Relaxed point defects in CuAlO2 (R-3m)

Each is one defect in a periodic cell, named by the atoms that it adds and removes. Nearby atoms may have rearranged, and its site needn't be the most stable one. Unless it was free, the lattice is the bulk crystal's, which may come from another functional.

One interstitial H atom (Al20Cu20HO40, charge +1), relaxed in HSE06:
81
Lattice="0 9.8551 0 7.1123 4.1063 -5.6477 -7.1123 4.1063 -5.6477" pbc="T T T"
Cu -0.001 8.244 -11.287
Cu 0.002 13.115 -11.288
O -0.003 8.21 -9.431
O -1.425 10.68 -9.429
O 1.42 10.68 -9.429
O -0.002 13.139 -9.434
O -1.426 15.605 -9.432
O 1.418 15.602 -9.433
Al -1.424 7.397 -8.457
Al 1.42 7.396 -8.457
Al -2.847 9.853 -8.464
Al -0.002 9.856 -8.464
Al 2.843 9.852 -8.464
Al -1.428 12.316 -8.457
Al 1.423 12.316 -8.456
Al -2.851 14.778 -8.456
Al 2.845 14.779 -8.457
Al -0.002 14.782 -8.444
O -2.843 6.566 -7.502
O -0.002 6.569 -7.504
O 2.841 6.567 -7.503
O -4.27 9.032 -7.499
O -1.425 9.037 -7.504
O 1.421 9.037 -7.503
O 4.268 9.032 -7.498
O -2.851 11.496 -7.5
O -0.002 11.5 -7.504
O 2.848 11.495 -7.499
O -4.271 13.953 -7.497
O -1.424 13.961 -7.504
O 1.421 13.96 -7.503
O 4.266 13.955 -7.497
H 7.098 10.673 -5.654
Cu -1.414 4.107 -5.639
Cu 1.417 4.1 -5.639
Cu 4.251 4.099 -5.638
Cu -5.689 6.571 -5.639
Cu -2.837 6.569 -5.639
Cu -0.003 6.569 -5.636
Cu 2.833 6.563 -5.641
Cu 5.684 6.569 -5.64
Cu -4.235 9.015 -5.64
Cu -1.417 9.033 -5.64
Cu 1.412 9.03 -5.64
Cu 4.228 9.012 -5.64
Cu -5.677 11.507 -5.64
Cu -2.841 11.498 -5.638
Cu -0.004 11.495 -5.639
Cu 2.839 11.494 -5.638
Cu 5.666 11.512 -5.639
Cu -4.26 13.954 -5.639
O -4.273 4.1 -3.782
O -1.424 4.101 -3.776
O 1.417 4.1 -3.776
O 4.264 4.101 -3.78
O -2.848 6.569 -3.776
O -0.004 6.566 -3.768
O 2.841 6.569 -3.778
O -4.273 9.034 -3.781
O -1.427 9.029 -3.776
O 1.421 9.029 -3.776
O 4.268 9.034 -3.782
O -2.851 11.493 -3.777
O -0.003 11.49 -3.776
O 2.845 11.493 -3.778
Al -2.848 3.281 -2.816
Al -0.003 3.274 -2.824
Al 2.843 3.281 -2.814
Al -1.43 5.741 -2.826
Al 1.426 5.742 -2.826
Al -2.851 8.212 -2.823
Al -0.002 8.214 -2.826
Al 2.847 8.212 -2.823
Al -1.425 10.672 -2.815
Al 1.42 10.672 -2.815
O -1.423 2.461 -1.85
O 1.42 2.46 -1.849
O 0.002 4.921 -1.846
O -1.426 7.389 -1.845
O 1.423 7.387 -1.846
O -0.001 9.848 -1.849

One interstitial H atom (Al20Cu20HO40, atomic moments summing to 0.9 μB), relaxed in HSE06:
81
Lattice="0 9.8551 0 7.1123 4.1063 -5.6477 -7.1123 4.1063 -5.6477" pbc="T T T"
Cu 0.007 8.209 -11.282
Cu 0.01 13.14 -11.282
O 0.006 8.205 -9.427
O -1.425 10.685 -9.429
O 1.425 10.676 -9.422
O -0.001 13.138 -9.419
O -1.417 15.599 -9.426
O 1.419 15.601 -9.419
Al -1.425 7.391 -8.466
Al 1.421 7.389 -8.461
Al -2.846 9.852 -8.467
Al 0.002 9.854 -8.473
Al -1.423 12.318 -8.459
Al -2.846 14.778 -8.47
Al -0.003 14.78 -8.457
Al 2.84 14.781 -8.45
Al 2.846 9.849 -8.448
Al 1.419 12.319 -8.449
O -2.845 6.546 -7.524
O -0.004 6.571 -7.498
O 2.843 6.568 -7.499
O -4.287 9.043 -7.524
O -1.403 9.045 -7.525
O 1.421 9.032 -7.498
O 4.267 9.019 -7.485
O -2.845 11.492 -7.497
O -0.002 11.494 -7.498
O 2.841 11.493 -7.492
O -4.266 13.96 -7.497
O -1.425 13.959 -7.496
O 1.411 13.965 -7.487
O 4.267 13.962 -7.495
Cu -4.261 4.115 -5.635
Cu -1.432 4.113 -5.635
Cu 1.412 4.104 -5.634
Cu 4.266 4.104 -5.637
Cu -2.847 6.545 -5.635
Cu -5.701 6.564 -5.636
Cu 0.005 6.566 -5.635
Cu 2.847 6.575 -5.639
Cu 5.686 6.576 -5.639
H -2.843 8.21 -5.644
Cu -4.286 9.043 -5.635
Cu -1.4 9.045 -5.636
Cu 1.41 9.035 -5.634
Cu 4.266 9.021 -5.629
Cu -5.689 11.481 -5.634
Cu -2.845 11.503 -5.634
Cu -0.002 11.481 -5.634
Cu 2.841 11.495 -5.635
Cu 5.692 11.493 -5.635
O -4.268 4.103 -3.773
O -1.426 4.103 -3.773
O 1.413 4.099 -3.78
O 4.266 4.104 -3.78
O -0.005 6.57 -3.773
O 2.844 6.577 -3.781
O 1.42 9.031 -3.771
O 4.266 9.03 -3.77
O -2.846 11.492 -3.772
O -0.002 11.494 -3.771
O 2.835 11.493 -3.778
O -2.847 6.545 -3.746
O -4.287 9.041 -3.746
O -1.406 9.042 -3.746
Al -2.847 3.281 -2.812
Al -0.001 3.283 -2.814
Al 2.845 3.285 -2.818
Al -1.426 5.743 -2.8
Al 1.419 5.748 -2.824
Al -2.846 8.209 -2.812
Al 0.001 8.213 -2.801
Al 2.843 8.211 -2.811
Al -1.42 10.674 -2.802
Al 1.423 10.673 -2.81
O -1.422 2.462 -1.852
O 1.426 2.464 -1.85
O 0.001 4.925 -1.851
O -1.421 7.387 -1.844
O 1.423 7.387 -1.849
O 0.011 9.858 -1.84

One interstitial H atom (Al20Cu20HO40, charge -1), relaxed in HSE06:
81
Lattice="0 9.8551 0 7.1123 4.1063 -5.6477 -7.1123 4.1063 -5.6477" pbc="T T T"
O 0.012 8.201 -9.432
O -1.425 10.695 -9.438
O 1.425 10.675 -9.418
O -0.004 13.14 -9.415
O -1.41 15.599 -9.434
O 1.42 15.602 -9.412
Al -1.427 7.395 -8.46
Al 1.42 7.389 -8.462
Al -2.845 9.852 -8.463
Al 0.003 9.856 -8.478
Al -1.421 12.32 -8.459
Al -2.847 14.782 -8.473
Al -0.005 14.782 -8.458
Al 2.848 9.845 -8.443
Al 1.419 12.322 -8.446
Al 2.837 14.774 -8.447
O -2.848 6.533 -7.556
O -4.3 9.051 -7.556
O -1.389 9.058 -7.558
O -0.007 6.573 -7.499
O 2.841 6.564 -7.498
O 1.424 9.03 -7.502
O 4.266 9.002 -7.474
O -2.845 11.496 -7.5
O 0 11.498 -7.503
O 2.84 11.492 -7.489
O -4.266 13.958 -7.504
O -1.426 13.959 -7.503
O 1.4 13.972 -7.479
O 4.266 13.961 -7.488
Cu -7.082 4.101 -5.631
Cu -4.235 4.142 -5.635
Cu -1.457 4.133 -5.635
Cu 1.387 4.099 -5.632
Cu 4.266 4.103 -5.638
Cu -2.854 6.548 -5.636
Cu -5.671 6.58 -5.634
Cu -0.031 6.584 -5.634
Cu 2.838 6.582 -5.642
Cu 5.694 6.588 -5.642
H -2.825 8.21 -5.631
Cu -7.06 9.04 -5.636
Cu -4.276 9.036 -5.639
Cu -1.395 9.046 -5.638
Cu 1.367 9.04 -5.634
Cu 4.266 9.011 -5.624
Cu -0.022 11.449 -5.633
Cu -5.663 11.456 -5.634
Cu -2.844 11.475 -5.632
Cu 2.829 11.491 -5.638
Cu 5.701 11.49 -5.637
O -4.268 4.096 -3.766
O -1.428 4.096 -3.766
O 1.407 4.096 -3.785
O 4.266 4.107 -3.787
O -0.008 6.569 -3.77
O 2.845 6.586 -3.789
O 1.423 9.035 -3.766
O 4.265 9.034 -3.769
O -2.847 11.49 -3.765
O -0.002 11.496 -3.763
O 2.828 11.492 -3.787
O -2.849 6.522 -3.716
O -4.304 9.048 -3.718
O -1.387 9.052 -3.715
Al -2.848 3.276 -2.812
Al -0.001 3.282 -2.815
Al 2.847 3.287 -2.814
Al -1.43 5.739 -2.796
Al 1.418 5.75 -2.829
Al -2.846 8.207 -2.84
Al 0.001 8.215 -2.797
Al 2.842 8.212 -2.811
Al -1.418 10.669 -2.797
Al 1.425 10.676 -2.809
O -1.421 2.458 -1.851
O 1.425 2.466 -1.852
O -0.003 4.923 -1.856
O 1.424 7.39 -1.855
O -1.42 7.385 -1.841
O 0.023 9.863 -1.83
